Relaxed point defects in BaThZnSi2Cu (P3m1)

Each is one defect in a periodic cell, named by the atoms that it adds and removes. Nearby atoms may have rearranged, and its site needn't be the most stable one. Unless it was free, the lattice is the bulk crystal's, which may come from another functional.

One Ba vacancy (Ba8Cu9Si18Th9Zn9), relaxed in r2SCAN:
53
Lattice="6.3236 -3.6509 -9.0805 0 7.3018 -9.0805 0 0 27.2414" pbc="T T T"
Si 4.205 2.428 -11.503
Zn 4.212 2.432 -6.478
Th 4.223 0.013 -4.353
Th 2.123 3.651 -4.353
Si 2.112 -1.22 -2.575
Si 0 2.439 -2.575
Cu 4.207 -2.429 -2.503
Cu 2.097 1.211 -2.536
Cu 0 4.858 -2.503
Si 4.223 2.438 -2.442
Ba 4.08 0.003 -0.004
Ba 2.042 3.532 -0.004
Si 4.209 -2.43 2.614
Zn 4.218 2.435 2.629
Si 0 4.86 2.614
Zn 2.081 -1.202 2.663
Si 2.121 1.224 2.731
Zn 0 2.403 2.663
Th 4.223 -0.013 4.728
Th 2.1 3.664 4.728
Th 0 0 4.756
Si 4.211 2.431 6.505
Cu 4.22 -2.436 6.602
Cu 2.116 1.222 6.578
Cu 0 4.873 6.602
Si 2.119 -1.223 6.658
Si 0 2.447 6.658
Ba 0 0 9.074
Ba 4.286 0.116 9.077
Ba 2.244 3.654 9.077
Si 4.212 -2.432 11.662
Zn 2.112 -1.219 11.683
Si 2.115 1.221 11.695
Zn 0 2.439 11.683
Zn 4.242 2.449 11.743
Si 0 4.864 11.662
Th 0 0 13.797
Th 4.201 0 13.808
Th 2.1 3.638 13.808
Cu 4.226 -2.44 15.625
Cu 0 4.88 15.625
Si 2.101 -1.213 15.719
Cu 2.104 1.215 15.683
Si 0 2.426 15.719
Ba 4.281 -0.119 18.157
Ba 0 0 18.173
Ba 2.038 3.767 18.157
Si 2.112 1.219 20.743
Zn 2.105 -1.216 20.79
Zn 0 2.431 20.79
Si 4.203 -2.426 20.892
Si 0 4.853 20.892
Th 0 0 22.889

One Th vacancy (Ba9Cu9Si18Th8Zn9), relaxed in r2SCAN:
53
Lattice="6.3236 -3.6509 -9.0805 0 7.3018 -9.0805 0 0 27.2414" pbc="T T T"
Si 4.226 2.44 -11.558
Ba 4.245 0.009 -9.085
Ba 2.13 3.672 -9.085
Zn 4.22 2.436 -6.431
Th 4.216 -0.019 -4.338
Th 2.091 3.661 -4.338
Cu 4.243 -2.45 -2.489
Si 2.088 -1.206 -2.48
Cu 2.104 1.215 -2.513
Si 0 2.411 -2.48
Si 4.215 2.434 -2.49
Cu 0 4.899 -2.489
Ba 0 0 0.021
Ba 4.209 -0.03 -0.005
Ba 2.079 3.66 -0.005
Si 2.152 1.243 2.512
Zn 4.219 2.436 2.573
Si 4.202 -2.426 2.665
Zn 2.009 -1.16 2.728
Zn 0 2.319 2.728
Si 0 4.853 2.665
Th 4.199 0.009 4.742
Th 2.107 3.632 4.742
Cu 4.221 -2.437 6.588
Si 2.098 -1.211 6.603
Cu 2.081 1.201 6.591
Si 0 2.422 6.603
Si 4.236 2.445 6.6
Cu 0 4.874 6.588
Ba 0 0 9.013
Ba 4.193 0.021 9.076
Ba 2.115 3.621 9.076
Si 4.215 -2.434 11.736
Zn 2.104 -1.215 11.73
Si 2.121 1.225 11.746
Zn 0 2.429 11.73
Si 0 4.867 11.736
Zn 4.315 2.491 11.808
Th 0 0 13.795
Th 4.232 0.01 13.823
Th 2.125 3.66 13.823
Cu 4.219 -2.436 15.648
Cu 0 4.872 15.648
Si 2.108 -1.217 15.671
Cu 2.103 1.214 15.669
Si 0 2.434 15.671
Ba 0 0 18.146
Si 4.171 -2.408 20.673
Zn 2.104 -1.215 20.734
Zn 0 2.43 20.734
Si 0 4.817 20.673
Si 2.108 1.217 20.817
Th 0 0 22.82

One Cu vacancy (Ba9Cu8Si18Th9Zn9, net moment 1.1 μB), relaxed in r2SCAN:
53
Lattice="6.3236 -3.6509 -9.0805 0 7.3018 -9.0805 0 0 27.2414" pbc="T T T"
Cu 6.315 1.2 -11.565
Cu 4.197 4.869 -11.565
Si 4.213 2.432 -11.523
Ba 4.219 -0.002 -9.056
Ba 2.108 3.655 -9.056
Zn 4.228 2.441 -6.469
Th 4.172 0.025 -4.364
Th 2.108 3.6 -4.364
Th 6.309 3.642 -4.331
Si 6.22 -1.157 -2.474
Cu 2.108 1.217 -2.466
Cu 6.313 1.233 -2.485
Cu 4.224 4.851 -2.485
Si 2.108 5.966 -2.474
Si 2.108 -1.213 -2.407
Si 0.004 2.432 -2.407
Si 4.212 2.432 -2.407
Ba 0.001 0.001 0.038
Ba 4.215 0.001 0.038
Ba 2.108 3.65 0.038
Ba 6.32 3.649 0.024
Si 4.217 -2.428 2.66
Zn 2.108 -1.216 2.665
Zn 6.317 -1.213 2.67
Si 2.108 1.217 2.693
Si 6.319 1.213 2.66
Zn 0.001 2.433 2.665
Zn 4.215 2.433 2.665
Si 0.006 4.866 2.66
Si 4.21 4.866 2.66
Zn 2.108 6.077 2.67
Th 0.032 0.019 4.819
Th 4.184 0.019 4.819
Th 2.108 3.614 4.819
Si 4.319 2.493 6.607
Ba 0.043 0.025 9.055
Ba 4.172 0.025 9.055
Ba 2.108 3.601 9.055
Zn 6.311 -1.21 11.692
Si 2.108 1.217 11.711
Si 6.322 1.223 11.74
Si 4.22 4.864 11.74
Zn 2.108 6.071 11.692
Zn 4.222 2.438 11.75
Th 4.23 -0.009 13.83
Th 2.108 3.668 13.83
Cu 4.226 -2.418 15.676
Si 2.108 -1.214 15.718
Cu 2.108 1.217 15.667
Si 0.003 2.432 15.718
Cu 0.019 4.869 15.676
Si 2.108 1.217 20.802
Th 0.044 0.025 22.878

One Zn vacancy (Ba9Cu9Si18Th9Zn8), relaxed in r2SCAN:
53
Lattice="6.3236 -3.6509 -9.0805 0 7.3018 -9.0805 0 0 27.2414" pbc="T T T"
Si 4.227 2.433 -11.549
Ba 2.114 3.654 -9.091
Ba 4.268 -0.03 -9.011
Zn 4.23 2.454 -6.458
Th 4.248 -0.019 -4.437
Th 2.109 3.652 -4.356
Cu 4.219 -2.432 -2.528
Si 2.113 -1.206 -2.469
Cu 2.113 1.214 -2.522
Si 4.209 2.424 -2.469
Cu 0 4.874 -2.522
Cu 4.205 4.862 -2.498
Si 2.096 6.084 -2.469
Si 0 2.434 -2.45
Ba 4.213 0.002 -0.008
Ba 0 7.298 -0.008
Ba 0 0.06 0.07
Ba 2.056 3.621 0.07
Si 4.216 -2.434 2.618
Zn 2.132 -1.214 2.622
Zn 4.225 2.412 2.622
Si 4.214 4.867 2.627
Si 2.131 1.204 2.686
Si 0 4.894 2.686
Th 0 0.038 4.643
Th 2.075 3.632 4.643
Th 4.227 -0.007 4.726
Cu 2.104 1.219 6.553
Si 0 2.434 6.588
Si 4.211 2.445 6.612
Cu 0 4.864 6.553
Cu 4.21 4.865 6.559
Si 2.114 6.075 6.612
Ba 4.21 0.003 9.07
Ba 2.111 3.653 9.073
Ba 0 7.295 9.07
Zn 2.093 -1.197 11.703
Si 2.108 1.217 11.698
Zn 0 2.434 11.678
Zn 4.191 2.437 11.703
Si 0 4.868 11.698
Zn 2.098 6.062 11.703
Si 4.193 4.855 11.766
Th 0 0.013 13.807
Th 4.214 0.001 13.805
Th 2.096 3.644 13.807
Th 0 7.3 13.805
Cu 2.118 1.211 15.663
Si 0 2.434 15.697
Cu 0 4.88 15.663
Si 2.11 1.216 20.788
Zn 0 2.434 20.782
Si 0 4.87 20.788

One Si vacancy (Ba9Cu9Si17Th9Zn9), relaxed in r2SCAN:
53
Lattice="6.3236 -3.6509 -9.0805 0 7.3018 -9.0805 0 0 27.2414" pbc="T T T"
Cu 4.055 4.775 -11.643
Si 4.228 2.409 -11.545
Ba 4.235 -0.011 -9.078
Zn 4.223 2.434 -6.493
Si 4.214 4.867 -6.503
Th 4.198 0.01 -4.379
Th 2.106 3.65 -4.388
Th 0 7.281 -4.379
Si 2.092 -1.194 -2.464
Cu 2.1 1.222 -2.539
Si 0 2.434 -2.472
Si 4.188 2.436 -2.464
Cu 0 4.859 -2.539
Si 2.095 6.06 -2.464
Ba 4.233 -0.01 -0.058
Ba 0 0.022 0.003
Ba 2.089 3.64 0.003
Zn 2.111 -1.211 2.588
Si 2.113 1.214 2.601
Zn 4.212 2.428 2.588
Si 0 4.874 2.601
Si 4.207 4.863 2.623
Zn 2.101 6.085 2.588
Zn 0 2.434 2.718
Th 4.252 -0.021 4.665
Th 2.126 3.661 4.702
Cu 4.218 -2.433 6.542
Cu 2.269 1.124 6.518
Cu 0 5.054 6.518
Si 4.231 2.457 6.616
Ba 0 0.02 9.023
Ba 2.091 3.641 9.023
Ba 4.233 -0.01 9.079
Zn 0 2.434 11.629
Si 2.109 1.216 11.658
Zn 4.212 2.44 11.668
Si 0 4.87 11.658
Si 4.21 4.865 11.682
Zn 2.111 6.079 11.668
Th 0 0.042 13.745
Th 2.071 3.63 13.745
Th 4.217 -0.001 13.772
Cu 4.224 -2.429 15.622
Cu 2.106 1.218 15.623
Cu 0 4.866 15.623
Si 2.136 -1.215 15.697
Si 0 2.434 15.699
Ba 0 0.02 18.159
Ba 2.091 3.641 18.159
Si 2.117 1.212 20.783
Zn 0 2.434 20.784
Si 0 4.878 20.783
Th 0 0.002 22.853
